Relaxed surfaces of Ti4N5 (P-1)

Miller indices refer to the conventional cell with roughly a = 6.6 Å, b = 6.6 Å, c = 5.1 Å, alpha = 105.0°, beta = 121.3°, gamma = 90.0°. A slab's termination, or an adsorbate's site, needn't be the most stable one. Unless it was free, the lattice is the bulk crystal's, which may come from another functional.

A (001) slab with H added as an adsorbate (1 H, 20 N and 16 Ti atoms), relaxed in RPBE with the first 18 atoms held:
37
Lattice="6.6575 0 0 0.0217 6.7065 0 0 0 21.305" pbc="T T F"
N 3.689 4.293 5.993
N 4.889 1.693 6.232
N 2.477 0.246 6.28
Ti 2.988 2.363 6.329
N 1.063 3.118 6.262
Ti 5.623 3.638 6.349
N 6.328 5.534 6.283
Ti 4.419 6.389 6.27
Ti 1.7 5.035 6.351
N 4.417 6.437 8.179
Ti 2.375 0.235 8.327
Ti 5.03 1.669 8.348
N 2.994 2.245 8.311
Ti 1.053 2.923 8.289
N 5.715 3.643 8.315
N 1.647 5.023 8.311
N 0.35 0.956 8.436
Ti 6.267 5.713 8.352
Ti 3.024 2.272 10.432
N 1.036 2.987 10.369
Ti 5.687 3.695 10.431
Ti 1.798 4.934 10.41
N 2.338 0.307 10.507
Ti 0.334 1.02 10.488
N 5.057 1.693 10.503
N 6.427 5.623 10.508
N 3.646 4.221 10.654
Ti 6.453 5.549 12.446
Ti 2.312 0.358 12.453
Ti 5.125 1.716 12.467
Ti 3.604 4.204 12.54
N 0.361 0.804 12.578
N 3.177 2.248 12.607
N 5.573 3.651 12.57
N 1.722 5.107 12.554
N 4.377 6.304 13.096
H 4.391 6.333 14.131

A (001) slab with H added as an adsorbate (1 H, 20 N and 16 Ti atoms), relaxed in RPBE with the first 18 atoms held:
37
Lattice="6.6575 0 0 0.0217 6.7065 0 0 0 21.305" pbc="T T F"
N 3.689 4.293 5.993
N 4.889 1.693 6.232
N 2.477 0.246 6.28
Ti 2.988 2.363 6.329
N 1.063 3.118 6.262
Ti 5.623 3.638 6.349
N 6.328 5.534 6.283
Ti 4.419 6.389 6.27
Ti 1.7 5.035 6.351
N 4.417 6.437 8.179
Ti 2.375 0.235 8.327
Ti 5.03 1.669 8.348
N 2.994 2.245 8.311
Ti 1.053 2.923 8.289
N 5.715 3.643 8.315
N 1.647 5.023 8.311
N 0.35 0.956 8.436
Ti 6.267 5.713 8.352
Ti 3.016 2.278 10.448
N 1.022 2.99 10.39
Ti 5.713 3.684 10.406
Ti 1.803 4.939 10.418
N 2.326 0.302 10.489
Ti 0.324 1.026 10.49
N 5.039 1.687 10.487
N 6.431 5.627 10.495
N 3.673 4.216 10.676
Ti 2.364 0.322 12.444
Ti 6.403 5.654 12.438
Ti 4.984 1.494 12.456
N 0.33 0.809 12.576
N 3.146 2.217 12.583
Ti 3.627 4.304 12.551
N 1.749 5.08 12.563
N 5.63 3.623 12.675
N 4.375 6.313 12.791
H 6.523 3.322 13.093

A (001) slab with Cl added as an adsorbate (1 Cl, 20 N and 16 Ti atoms), relaxed in RPBE with the first 18 atoms held:
37
Lattice="6.6575 0 0 0.0217 6.7065 0 0 0 21.305" pbc="T T F"
N 3.689 4.293 5.993
N 4.889 1.693 6.232
N 2.477 0.246 6.28
Ti 2.988 2.363 6.329
N 1.063 3.118 6.262
Ti 5.623 3.638 6.349
N 6.328 5.534 6.283
Ti 4.419 6.389 6.27
Ti 1.7 5.035 6.351
N 4.417 6.437 8.179
Ti 2.375 0.235 8.327
Ti 5.03 1.669 8.348
N 2.994 2.245 8.311
Ti 1.053 2.923 8.289
N 5.715 3.643 8.315
N 1.647 5.023 8.311
N 0.35 0.956 8.436
Ti 6.267 5.713 8.352
N 5.058 1.741 10.426
N 1.034 2.974 10.368
Ti 1.8 4.931 10.433
N 2.329 0.302 10.495
Ti 3.038 2.238 10.481
Ti 5.627 3.702 10.527
N 6.434 5.617 10.498
Ti 0.255 1.064 10.557
N 3.64 4.199 10.649
Ti 2.412 0.307 12.455
N 0.314 0.802 12.537
N 3.183 2.216 12.546
N 5.556 3.789 12.49
N 1.734 5.109 12.528
Ti 6.438 5.574 12.47
Ti 3.641 4.225 12.564
N 4.349 6.371 12.885
Ti 5.048 1.456 12.953
Cl 5.23 1.847 15.192

A (001) slab (20 N and 16 Ti atoms), relaxed in RPBE with the first 18 atoms held:
36
Lattice="6.6575 0 0 0.0217 6.7065 0 0 0 21.305" pbc="T T F"
N 3.689 4.293 5.993
N 4.889 1.693 6.232
N 2.477 0.246 6.28
Ti 2.988 2.363 6.329
N 1.063 3.118 6.262
Ti 5.623 3.638 6.349
N 6.328 5.534 6.283
Ti 4.419 6.389 6.27
Ti 1.7 5.035 6.351
N 4.417 6.437 8.179
Ti 2.375 0.235 8.327
Ti 5.03 1.669 8.348
N 2.994 2.245 8.311
Ti 1.053 2.923 8.289
N 5.715 3.643 8.315
N 1.647 5.023 8.311
N 0.35 0.956 8.436
Ti 6.267 5.713 8.352
N 1.04 2.99 10.369
Ti 1.804 4.941 10.446
N 2.335 0.304 10.487
Ti 0.339 1.028 10.513
N 5.054 1.702 10.492
Ti 3.018 2.277 10.452
Ti 5.673 3.713 10.478
N 6.425 5.629 10.492
N 3.652 4.214 10.625
Ti 2.429 0.307 12.455
N 0.326 0.831 12.543
Ti 5.06 1.576 12.476
N 5.569 3.707 12.524
Ti 3.65 4.255 12.535
N 1.739 5.123 12.525
Ti 6.38 5.617 12.453
N 3.16 2.259 12.574
N 4.379 6.37 12.811
